Relaxed structures from a DFT study of these cases:
- MoCl5 adsorbed on a full inhibitor layer of 3-hexyne (bound by hexyne → C6H9* + ½ H2; 2.8 per nm²) on bare TiN(100)
- MoCl5 adsorbed on a full inhibitor layer of 3-hexyne (bound by hexyne → C6H9* + ½ H2; 2.8 per nm²), less one molecule per cell, on bare TiN(100)

They can include metastable forms and reference structures, such as a clean host or a free molecule. Learned potentials proposed many of the starting structures, and made any amorphous part.

A slab (C24Cl5H36MoN80Ti80, net moment 1.1 μB), relaxed in r2SCAN+rVV10 with the first 80 atoms held:
226
Lattice="13.3585 0 0 0 13.3585 0 0 0 25" pbc="T T F"
N 0 0 6
N 6.679 0 6
Ti 4.676 0.668 6
Ti 11.355 0.668 6
N 2.672 1.336 6
N 9.351 1.336 6
Ti 0.668 2.004 6
Ti 7.347 2.004 6
N 5.343 2.672 6
N 12.023 2.672 6
Ti 3.34 3.34 6
Ti 10.019 3.34 6
N 1.336 4.008 6
N 8.015 4.008 6
Ti 6.011 4.676 6
Ti 12.691 4.676 6
N 4.008 5.343 6
N 10.687 5.343 6
Ti 2.004 6.011 6
Ti 8.683 6.011 6
N 0 6.679 6
N 6.679 6.679 6
Ti 4.676 7.347 6
Ti 11.355 7.347 6
N 2.672 8.015 6
N 9.351 8.015 6
Ti 0.668 8.683 6
Ti 7.347 8.683 6
N 5.343 9.351 6
N 12.023 9.351 6
Ti 3.34 10.019 6
Ti 10.019 10.019 6
N 1.336 10.687 6
N 8.015 10.687 6
Ti 6.011 11.355 6
Ti 12.691 11.355 6
N 4.008 12.023 6
N 10.687 12.023 6
Ti 2.004 12.691 6
Ti 8.683 12.691 6
Ti 0 0 8.112
Ti 6.679 0 8.112
N 4.676 0.668 8.112
N 11.355 0.668 8.112
Ti 2.672 1.336 8.112
Ti 9.351 1.336 8.112
N 0.668 2.004 8.112
N 7.347 2.004 8.112
Ti 5.343 2.672 8.112
Ti 12.023 2.672 8.112
N 3.34 3.34 8.112
N 10.019 3.34 8.112
Ti 1.336 4.008 8.112
Ti 8.015 4.008 8.112
N 6.011 4.676 8.112
N 12.691 4.676 8.112
Ti 4.008 5.343 8.112
Ti 10.687 5.343 8.112
N 2.004 6.011 8.112
N 8.683 6.011 8.112
Ti 0 6.679 8.112
Ti 6.679 6.679 8.112
N 4.676 7.347 8.112
N 11.355 7.347 8.112
Ti 2.672 8.015 8.112
Ti 9.351 8.015 8.112
N 0.668 8.683 8.112
N 7.347 8.683 8.112
Ti 5.343 9.351 8.112
Ti 12.023 9.351 8.112
N 3.34 10.019 8.112
N 10.019 10.019 8.112
Ti 1.336 10.687 8.112
Ti 8.015 10.687 8.112
N 6.011 11.355 8.112
N 12.691 11.355 8.112
Ti 4.008 12.023 8.112
Ti 10.687 12.023 8.112
N 2.004 12.691 8.112
N 8.683 12.691 8.112
N 13.348 0.001 10.234
Ti 4.708 0.658 10.212
Ti 11.334 0.689 10.239
N 2.673 1.337 10.227
N 9.353 1.332 10.25
Ti 0.64 2.016 10.214
Ti 7.37 1.981 10.217
N 5.352 2.675 10.229
Ti 10.044 3.333 10.235
Ti 3.345 3.361 10.206
N 1.332 4.019 10.236
N 8.019 4.008 10.235
Ti 6.002 4.706 10.209
Ti 12.664 4.683 10.223
N 4.001 5.351 10.243
Ti 2.01 6.038 10.236
Ti 8.694 6.019 10.244
Ti 11.37 7.341 10.248
Ti 4.69 7.356 10.242
N 9.347 8.012 10.249
Ti 7.311 8.674 10.242
Ti 3.35 9.995 10.235
Ti 10.007 10.009 10.237
Ti 6.03 11.344 10.237
Ti 12.703 11.331 10.216
N 4.012 12.017 10.239
N 10.684 12.024 10.244
Ti 1.996 12.673 10.2
Ti 8.655 12.695 10.232
N 6.678 13.354 10.242
N 12.025 2.673 10.251
N 10.679 5.345 10.27
N 0.004 6.687 10.269
N 6.682 6.677 10.256
N 2.672 8.019 10.266
N 12.02 9.348 10.274
N 5.339 9.357 10.264
N 1.344 10.682 10.27
N 8.018 10.676 10.251
Ti 0.665 8.704 10.363
Ti 0.002 0.019 12.217
Ti 2.675 1.347 12.199
Ti 5.346 2.66 12.211
Ti 1.343 3.998 12.223
Ti 8.014 4.015 12.216
Ti 4.016 12.043 12.227
Ti 10.68 12.039 12.233
N 4.662 0.679 12.342
N 0.694 1.998 12.33
N 7.341 2.033 12.296
N 3.336 3.318 12.332
N 9.993 3.314 12.313
N 6.023 4.639 12.276
N 12.7 4.678 12.285
N 2.015 5.994 12.317
N 4.691 7.364 12.312
Ti 9.339 7.989 12.26
N 7.337 8.651 12.325
N 3.358 10.045 12.328
N 10.004 10.021 12.302
Ti 8.01 10.668 12.343
N 6.008 11.387 12.303
N 12.69 11.389 12.308
N 2.018 12.74 12.29
N 8.688 12.664 12.327
Ti 6.676 0.007 12.397
N 11.36 0.664 12.369
Ti 9.327 1.32 12.373
Ti 12.036 2.675 12.386
Ti 4.008 5.292 12.355
Ti 10.684 5.306 12.441
N 8.677 5.996 12.381
Ti 13.333 6.639 12.388
Ti 6.63 6.664 12.416
N 11.334 7.339 12.366
Ti 2.715 8.006 12.39
N 0.668 8.693 12.409
Ti 11.996 9.393 12.414
Ti 1.349 10.733 12.423
Ti 5.351 9.41 12.527
H 9.666 8.536 14.452
C 6.626 0.3 14.636
H 9.615 4.283 14.64
C 4.003 4.99 14.648
Mo 0.703 8.851 14.602
C 12.451 2.78 14.681
C 6.278 6.295 14.698
C 5.627 9.837 14.743
C 7.823 0.675 14.812
C 9.139 1.039 14.779
C 11.547 3.636 14.792
H 1.93 4.59 14.801
C 10.626 4.675 14.773
C 5.052 5.652 14.757
Cl 0.002 6.527 14.783
Cl 2.885 7.909 14.757
Cl 11.829 9.748 14.826
C 6.876 10.146 14.765
C 8.213 10.158 14.799
Cl 1.518 11.143 14.807
H 10.138 12.462 14.753
H 8.751 11.09 14.941
H 4.572 0.65 14.973
H 13.163 0.794 14.978
H 9.349 2.09 14.989
H 7.406 4.47 14.952
H 6.222 7.346 15.005
H 11.183 0.469 15.132
H 8.371 5.946 15.11
H 1 2.038 15.163
C 8.881 8.853 15.159
C 10.188 0.065 15.282
H 2.991 3.262 15.254
C 2.863 4.35 15.332
C 7.407 5.501 15.333
H 8.137 8.068 15.255
C 13.311 1.804 15.388
C 5.408 0.15 15.48
H 5.132 12.448 15.504
H 10.572 6.702 15.634
C 10.69 5.663 15.946
H 3.945 10.376 15.97
H 9.423 8.93 16.105
C 4.877 9.811 16.066
H 4.556 8.787 16.256
H 10.068 13.185 16.344
H 7.308 5.425 16.422
H 11.637 5.598 16.475
H 9.899 5.429 16.663
C 2.707 4.769 16.792
C 5.558 0.704 16.894
H 5.766 1.775 16.863
C 13.09 1.78 16.898
H 2.517 5.84 16.862
Cl 0.739 8.824 16.993
H 12.07 1.476 17.135
H 6.079 11.294 17.125
H 13.249 2.773 17.32
H 1.866 4.244 17.25
C 5.689 10.285 17.266
H 6.385 0.22 17.415
H 0.42 1.081 17.377
H 3.611 4.536 17.356
H 6.546 9.629 17.439
H 4.647 0.544 17.474
H 5.071 10.278 18.165

A slab (C24Cl5H36MoN80Ti80, net moment 1 μB), relaxed in r2SCAN+rVV10 with the first 80 atoms held:
226
Lattice="13.3585 0 0 0 13.3585 0 0 0 25" pbc="T T F"
N 0 0 6
N 6.679 0 6
Ti 4.676 0.668 6
Ti 11.355 0.668 6
N 2.672 1.336 6
N 9.351 1.336 6
Ti 0.668 2.004 6
Ti 7.347 2.004 6
N 5.343 2.672 6
N 12.023 2.672 6
Ti 3.34 3.34 6
Ti 10.019 3.34 6
N 1.336 4.008 6
N 8.015 4.008 6
Ti 6.011 4.676 6
Ti 12.691 4.676 6
N 4.008 5.343 6
N 10.687 5.343 6
Ti 2.004 6.011 6
Ti 8.683 6.011 6
N 0 6.679 6
N 6.679 6.679 6
Ti 4.676 7.347 6
Ti 11.355 7.347 6
N 2.672 8.015 6
N 9.351 8.015 6
Ti 0.668 8.683 6
Ti 7.347 8.683 6
N 5.343 9.351 6
N 12.023 9.351 6
Ti 3.34 10.019 6
Ti 10.019 10.019 6
N 1.336 10.687 6
N 8.015 10.687 6
Ti 6.011 11.355 6
Ti 12.691 11.355 6
N 4.008 12.023 6
N 10.687 12.023 6
Ti 2.004 12.691 6
Ti 8.683 12.691 6
Ti 0 0 8.112
Ti 6.679 0 8.112
N 4.676 0.668 8.112
N 11.355 0.668 8.112
Ti 2.672 1.336 8.112
Ti 9.351 1.336 8.112
N 0.668 2.004 8.112
N 7.347 2.004 8.112
Ti 5.343 2.672 8.112
Ti 12.023 2.672 8.112
N 3.34 3.34 8.112
N 10.019 3.34 8.112
Ti 1.336 4.008 8.112
Ti 8.015 4.008 8.112
N 6.011 4.676 8.112
N 12.691 4.676 8.112
Ti 4.008 5.343 8.112
Ti 10.687 5.343 8.112
N 2.004 6.011 8.112
N 8.683 6.011 8.112
Ti 0 6.679 8.112
Ti 6.679 6.679 8.112
N 4.676 7.347 8.112
N 11.355 7.347 8.112
Ti 2.672 8.015 8.112
Ti 9.351 8.015 8.112
N 0.668 8.683 8.112
N 7.347 8.683 8.112
Ti 5.343 9.351 8.112
Ti 12.023 9.351 8.112
N 3.34 10.019 8.112
N 10.019 10.019 8.112
Ti 1.336 10.687 8.112
Ti 8.015 10.687 8.112
N 6.011 11.355 8.112
N 12.691 11.355 8.112
Ti 4.008 12.023 8.112
Ti 10.687 12.023 8.112
N 2.004 12.691 8.112
N 8.683 12.691 8.112
N 13.349 0.001 10.233
Ti 4.709 0.659 10.212
Ti 11.335 0.686 10.238
N 2.674 1.337 10.227
N 9.354 1.332 10.249
Ti 0.642 2.017 10.216
Ti 7.369 1.982 10.22
N 5.353 2.675 10.23
Ti 10.046 3.336 10.235
Ti 3.347 3.36 10.208
N 1.333 4.019 10.237
N 8.019 4.007 10.235
Ti 6.001 4.705 10.211
Ti 12.663 4.684 10.222
N 4.002 5.351 10.243
Ti 2.012 6.038 10.237
Ti 8.695 6.017 10.243
Ti 11.369 7.34 10.245
Ti 4.69 7.355 10.242
N 9.346 8.013 10.25
Ti 7.309 8.675 10.242
Ti 3.349 9.995 10.236
Ti 10.008 10.009 10.237
Ti 6.029 11.346 10.233
Ti 12.703 11.331 10.215
N 4.012 12.018 10.238
N 10.683 12.023 10.243
Ti 1.997 12.674 10.2
Ti 8.655 12.694 10.23
N 6.68 13.355 10.239
N 12.025 2.673 10.25
N 10.68 5.345 10.269
N 0.005 6.687 10.268
N 6.683 6.677 10.255
N 2.671 8.019 10.268
N 12.019 9.347 10.273
N 5.338 9.358 10.266
N 1.343 10.682 10.27
N 8.017 10.675 10.253
Ti 0.662 8.703 10.36
Ti 0.002 0.018 12.216
Ti 2.676 1.347 12.2
Ti 5.347 2.657 12.218
Ti 1.344 3.999 12.223
Ti 8.016 4.013 12.216
Ti 4.016 12.046 12.226
Ti 10.679 12.037 12.233
N 4.665 0.675 12.348
N 0.693 1.999 12.332
N 7.345 2.031 12.301
N 3.338 3.319 12.336
N 9.995 3.314 12.311
N 6.024 4.639 12.276
N 12.701 4.678 12.286
N 2.015 5.995 12.319
N 4.691 7.367 12.311
Ti 9.339 7.991 12.256
N 7.335 8.653 12.333
N 3.354 10.047 12.328
N 9.998 10.02 12.309
Ti 8.007 10.665 12.345
N 6.01 11.39 12.291
N 12.686 11.387 12.307
N 2.018 12.74 12.289
N 8.69 12.664 12.321
Ti 6.683 0.011 12.397
N 11.362 0.664 12.363
Ti 9.334 1.316 12.366
Ti 12.036 2.675 12.374
Ti 4.012 5.292 12.357
N 8.679 5.996 12.377
Ti 13.332 6.64 12.387
Ti 6.633 6.668 12.412
N 11.333 7.338 12.363
Ti 2.715 8.005 12.396
N 0.666 8.692 12.404
Ti 11.994 9.39 12.414
Ti 1.347 10.731 12.425
Ti 10.684 5.308 12.454
Ti 5.343 9.416 12.524
H 9.544 8.521 14.517
C 6.717 0.254 14.627
H 9.63 4.256 14.627
C 4.017 5.032 14.649
Mo 0.706 8.854 14.595
C 12.466 2.764 14.707
C 6.309 6.306 14.682
C 5.535 9.917 14.733
H 10.178 12.396 14.742
C 7.912 0.64 14.813
C 9.224 0.995 14.795
H 4.567 1.945 14.802
C 11.563 3.618 14.784
C 10.636 4.663 14.75
C 5.079 5.674 14.751
Cl 13.342 6.541 14.784
Cl 2.892 7.901 14.765
Cl 11.815 9.703 14.822
C 6.795 10.16 14.79
C 8.133 10.184 14.833
Cl 1.468 11.164 14.803
H 1.931 4.83 14.852
H 8.649 11.136 14.932
H 13.242 0.796 14.954
H 9.451 2.043 15.001
H 7.444 4.49 14.966
H 6.258 7.364 14.961
H 11.27 0.383 15.072
H 1.047 2.072 15.132
H 8.402 5.974 15.096
H 4.787 12.807 15.069
H 2.857 3.376 15.194
C 10.271 0.002 15.26
C 2.844 4.462 15.338
C 7.441 5.528 15.328
C 8.829 8.915 15.26
C 0.01 1.804 15.373
C 5.521 0.129 15.514
H 8.099 8.143 15.486
H 10.538 6.662 15.669
C 4.867 1.489 15.753
H 3.643 10.016 15.787
C 10.689 5.619 15.954
C 4.704 10.037 16.008
H 9.448 9.075 16.145
H 5.556 2.178 16.244
H 10.187 13.13 16.327
H 3.972 1.389 16.371
H 7.342 5.473 16.419
H 4.91 11.016 16.446
H 11.646 5.569 16.466
H 5.806 13.046 16.474
H 9.916 5.347 16.676
H 4.847 7.967 16.674
C 2.776 4.804 16.825
C 13.179 1.754 16.887
H 2.692 5.883 16.962
Cl 0.751 8.832 16.988
C 5.043 8.972 17.049
H 12.167 1.434 17.138
H 0.526 1.053 17.337
H 13.337 2.741 17.322
H 1.904 4.335 17.284
H 3.672 4.455 17.341
H 6.096 9.03 17.337
H 4.431 9.116 17.942

A slab (C24H36N80Ti80), relaxed in r2SCAN+rVV10 with the first 80 atoms held:
220
Lattice="13.3585 0 0 0 13.3585 0 0 0 25" pbc="T T F"
N 0 0 6
N 6.679 0 6
Ti 4.676 0.668 6
Ti 11.355 0.668 6
N 2.672 1.336 6
N 9.351 1.336 6
Ti 0.668 2.004 6
Ti 7.347 2.004 6
N 5.343 2.672 6
N 12.023 2.672 6
Ti 3.34 3.34 6
Ti 10.019 3.34 6
N 1.336 4.008 6
N 8.015 4.008 6
Ti 6.011 4.676 6
Ti 12.691 4.676 6
N 4.008 5.343 6
N 10.687 5.343 6
Ti 2.004 6.011 6
Ti 8.683 6.011 6
N 0 6.679 6
N 6.679 6.679 6
Ti 4.676 7.347 6
Ti 11.355 7.347 6
N 2.672 8.015 6
N 9.351 8.015 6
Ti 0.668 8.683 6
Ti 7.347 8.683 6
N 5.343 9.351 6
N 12.023 9.351 6
Ti 3.34 10.019 6
Ti 10.019 10.019 6
N 1.336 10.687 6
N 8.015 10.687 6
Ti 6.011 11.355 6
Ti 12.691 11.355 6
N 4.008 12.023 6
N 10.687 12.023 6
Ti 2.004 12.691 6
Ti 8.683 12.691 6
Ti 0 0 8.112
Ti 6.679 0 8.112
N 4.676 0.668 8.112
N 11.355 0.668 8.112
Ti 2.672 1.336 8.112
Ti 9.351 1.336 8.112
N 0.668 2.004 8.112
N 7.347 2.004 8.112
Ti 5.343 2.672 8.112
Ti 12.023 2.672 8.112
N 3.34 3.34 8.112
N 10.019 3.34 8.112
Ti 1.336 4.008 8.112
Ti 8.015 4.008 8.112
N 6.011 4.676 8.112
N 12.691 4.676 8.112
Ti 4.008 5.343 8.112
Ti 10.687 5.343 8.112
N 2.004 6.011 8.112
N 8.683 6.011 8.112
Ti 0 6.679 8.112
Ti 6.679 6.679 8.112
N 4.676 7.347 8.112
N 11.355 7.347 8.112
Ti 2.672 8.015 8.112
Ti 9.351 8.015 8.112
N 0.668 8.683 8.112
N 7.347 8.683 8.112
Ti 5.343 9.351 8.112
Ti 12.023 9.351 8.112
N 3.34 10.019 8.112
N 10.019 10.019 8.112
Ti 1.336 10.687 8.112
Ti 8.015 10.687 8.112
N 6.011 11.355 8.112
N 12.691 11.355 8.112
Ti 4.008 12.023 8.112
Ti 10.687 12.023 8.112
N 2.004 12.691 8.112
N 8.683 12.691 8.112
N 6.68 0.001 10.246
N 13.35 0.003 10.24
Ti 4.7 0.656 10.219
Ti 11.335 0.693 10.243
N 2.674 1.338 10.236
Ti 0.644 2.009 10.222
Ti 7.369 1.987 10.227
N 5.352 2.673 10.237
Ti 10.046 3.338 10.248
Ti 3.348 3.354 10.219
N 1.334 4.009 10.237
N 8.019 4.008 10.248
Ti 5.992 4.702 10.221
Ti 12.666 4.668 10.215
N 4.004 5.347 10.241
Ti 2.028 6.007 10.232
N 0.006 6.678 10.235
Ti 4.692 7.34 10.238
Ti 11.349 7.33 10.229
N 2.675 8.016 10.244
N 9.342 8.014 10.25
Ti 0.664 8.693 10.215
Ti 7.317 8.679 10.24
N 5.342 9.354 10.247
N 12.012 9.35 10.238
Ti 3.367 10.011 10.227
Ti 9.994 10.021 10.238
N 1.343 10.687 10.237
Ti 6.038 11.357 10.237
Ti 12.688 11.358 10.219
N 4.014 12.021 10.24
N 10.679 12.028 10.247
Ti 2.001 12.689 10.215
Ti 8.662 12.694 10.238
N 9.353 1.336 10.259
N 12.024 2.67 10.251
N 10.682 5.342 10.26
Ti 8.687 6.014 10.25
N 6.685 6.677 10.259
N 8.015 10.68 10.259
Ti 2.672 1.335 12.217
Ti 5.345 2.671 12.224
Ti 1.337 4.011 12.225
Ti 8.025 4.023 12.237
Ti 0.003 6.695 12.228
Ti 2.674 8.017 12.236
Ti 9.349 8.005 12.247
Ti 12.024 9.357 12.224
Ti 1.335 10.689 12.227
Ti 4.006 12.027 12.23
Ti 10.685 12.024 12.241
Ti 0.004 13.355 12.23
N 4.661 0.673 12.349
N 0.689 1.995 12.345
N 7.343 2.035 12.309
N 6.02 4.648 12.305
N 12.721 4.696 12.279
N 4.662 7.367 12.335
N 7.35 8.657 12.324
N 6.003 11.383 12.319
N 8.688 12.668 12.328
Ti 6.674 0.013 12.394
N 11.364 0.66 12.373
Ti 9.333 1.333 12.373
Ti 12.038 2.666 12.392
N 3.334 3.323 12.361
N 10.006 3.336 12.371
Ti 3.99 5.327 12.384
Ti 10.722 5.319 12.38
N 1.992 6.017 12.371
N 8.688 6.006 12.38
Ti 6.635 6.66 12.381
N 11.359 7.359 12.358
N 0.666 8.689 12.385
Ti 5.336 9.364 12.398
N 3.324 10.028 12.366
N 10.027 10.013 12.369
Ti 7.996 10.674 12.37
N 12.689 11.356 12.387
N 2.003 12.692 12.389
C 6.672 0.257 14.643
C 12.348 2.866 14.64
C 4.013 5.315 14.634
C 5.401 9.563 14.638
H 13.12 6.282 14.688
C 7.853 0.679 14.837
C 9.17 1.019 14.818
C 11.754 3.965 14.844
C 11.225 5.224 14.837
C 5.15 5.835 14.829
C 6.425 6.317 14.813
H 8.79 8.358 14.808
C 6.587 9.975 14.835
C 7.896 10.338 14.831
H 9.98 12.369 14.806
H 4.409 1.81 14.884
H 7.463 4.408 14.885
H 11.192 0.289 14.987
H 9.43 2.06 15.02
H 8.501 5.836 15.048
H 11.714 7.339 14.953
H 6.536 7.379 15.038
H 9.952 9.684 15.026
H 8.098 11.387 15.048
H 4.793 12.679 15.033
H 13.06 0.904 15.121
H 2.617 3.828 15.156
H 10.22 5.312 15.245
H 1.984 5.453 15.196
C 12.152 6.373 15.205
H 3.865 8.248 15.25
H 0.852 2.186 15.317
C 7.535 5.417 15.318
C 8.948 9.339 15.281
H 3.436 9.94 15.308
C 10.187 13.344 15.268
C 5.481 0.026 15.516
C 13.154 1.936 15.483
C 2.866 4.855 15.459
C 4.251 9.238 15.53
C 4.741 1.332 15.812
H 5.394 2.038 16.33
H 12.395 6.377 16.274
H 3.859 1.153 16.432
H 7.507 5.287 16.405
H 8.915 9.16 16.361
H 10.168 13.178 16.351
H 5.785 12.914 16.457
C 12.832 2 16.972
C 3.105 4.908 16.965
C 4.581 9.257 17.019
H 11.787 1.741 17.151
H 3.962 4.288 17.237
H 5.349 8.515 17.246
H 12.991 3.012 17.349
H 3.319 5.93 17.282
H 4.964 10.236 17.314
H 0.102 1.315 17.543
H 2.232 4.55 17.516
H 3.699 9.035 17.625
